Relaxed crystal structures

RhPtAs4 (P21/c), relaxed in r2SCAN:
{"group": "P2_1/c", "cell": {"a": 5.987, "b": 5.981, "c": 5.98, "beta": 90.07}, "sites": [["Rh", "2a", 0, 0, 0], ["Pt", "2d", 0.5, 0, 0.5], ["As", "4e", 0.3786, 0.3865, 0.3858], ["As", "4e", 0.8887, 0.1194, 0.6188]]}

PtCuAs4 (P21/c), relaxed in r2SCAN:
{"group": "P2_1/c", "cell": {"a": 5.968, "b": 5.999, "c": 5.996, "beta": 89.19}, "sites": [["Cu", "2a", 0, 0, 0], ["Pt", "2d", 0.5, 0, 0.5], ["As", "4e", 0.3812, 0.3847, 0.3851], ["As", "4e", 0.8843, 0.1206, 0.6173]]}

Ni2AsTe2 (P63/mmc), relaxed in r2SCAN:
{"group": "P6_3/mmc", "cell": {"a": 3.723, "c": 17.52}, "sites": [["Ni", "4e", 0, 0, 0.1797], ["As", "2c", "1/3", "2/3", 0.25], ["Te", "4f", "1/3", "2/3", 0.6037]]}

Ni3AsTe2 (P63/mmc), relaxed in r2SCAN:
{"group": "P6_3/mmc", "cell": {"a": 3.912, "c": 16.951}, "sites": [["Ni", "4e", 0, 0, 0.1661], ["Ni", "2d", "1/3", "2/3", 0.75], ["As", "2c", "1/3", "2/3", 0.25], ["Te", "4f", "1/3", "2/3", 0.5944]]}

NiCo2AsTe2 (Cmcm), relaxed in r2SCAN:
{"group": "Cmcm", "cell": {"a": 3.722, "b": 7.328, "c": 16.889}, "sites": [["Ni", "4c", 0, 0.1684, 0.25], ["Co", "8f", 0, 0.4735, 0.1719], ["As", "4c", 0, 0.8528, 0.25], ["Te", "8f", 0, 0.1529, 0.0968]]}

NiCo2AsTe2 (P63/mmc), no spin, relaxed in r2SCAN:
{"group": "P6_3/mmc", "cell": {"a": 3.831, "c": 17.151}, "sites": [["Ni", "2c", "1/3", "2/3", 0.25], ["Co", "4e", 0, 0, 0.1674], ["As", "2d", "1/3", "2/3", 0.75], ["Te", "4f", "1/3", "2/3", 0.0932]]}

NiFe2AsTe2 (Cmcm), relaxed in r2SCAN:
{"group": "Cmcm", "cell": {"a": 3.808, "b": 7.451, "c": 16.994}, "sites": [["Ni", "4c", 0, 0.1666, 0.25], ["Fe", "8f", 0, 0.4816, 0.1734], ["As", "4c", 0, 0.8465, 0.25], ["Te", "8f", 0, 0.1684, 0.0938]]}

NiFe2AsTe2 (P63/mmc), relaxed in r2SCAN:
{"group": "P6_3/mmc", "cell": {"a": 3.946, "c": 16.246}, "sites": [["Fe", "4e", 0, 0, 0.1772], ["Ni", "2a", 0, 0, 0], ["As", "2c", "1/3", "2/3", 0.25], ["Te", "4f", "1/3", "2/3", 0.5844]]}

NiFe2AsTe2 (P21/m), relaxed in r2SCAN:
{"group": "P2_1/m", "cell": {"a": 3.893, "b": 3.809, "c": 18.624, "beta": 91.78}, "sites": [["Ni", "2e", 0.2497, 0.25, 0.0012], ["Fe", "2e", 0.2138, 0.25, 0.685], ["Fe", "2e", 0.2358, 0.25, 0.3205], ["As", "2e", 0.7594, 0.25, 0.0675], ["Te", "2e", 0.7217, 0.25, 0.7778], ["Te", "2e", 0.7437, 0.25, 0.4132]]}

NiFe2AsTe2 (Pm), relaxed in r2SCAN:
{"group": "Pm", "cell": {"a": 7.475, "b": 3.78, "c": 18.814, "beta": 90.69}, "sites": [["Ni", "1a", 0, 0, 0], ["Ni", "1a", 0.497, 0, 0.0001], ["Ni", "1b", 0.2454, 0.5, 0.0014], ["Ni", "1b", 0.7468, 0.5, 0.0007], ["Fe", "1a", 0.0073, 0, 0.315], ["Fe", "1a", 0.4886, 0, 0.6511], ["Fe", "1a", 0.5076, 0, 0.3152], ["Fe", "1a", 0.9882, 0, 0.6507], ["Fe", "1b", 0.2426, 0.5, 0.3212], ["Fe", "1b", 0.261, 0.5, 0.6481], ["Fe", "1b", 0.7429, 0.5, 0.3219], ["Fe", "1b", 0.7607, 0.5, 0.6485], ["As", "1a", 0.2634, 0, 0.3967], ["As", "1a", 0.7641, 0, 0.397], ["As", "1b", 0.4879, 0.5, 0.2396], ["As", "1b", 0.9863, 0.5, 0.2395], ["Te", "1a", 0.2377, 0, 0.7457], ["Te", "1a", 0.2527, 0, 0.0903], ["Te", "1a", 0.7385, 0, 0.7461], ["Te", "1a", 0.7518, 0, 0.089], ["Te", "1b", 0.0111, 0.5, 0.5532], ["Te", "1b", 0.4927, 0.5, 0.9119], ["Te", "1b", 0.5117, 0.5, 0.5533], ["Te", "1b", 0.9927, 0.5, 0.9115]]}
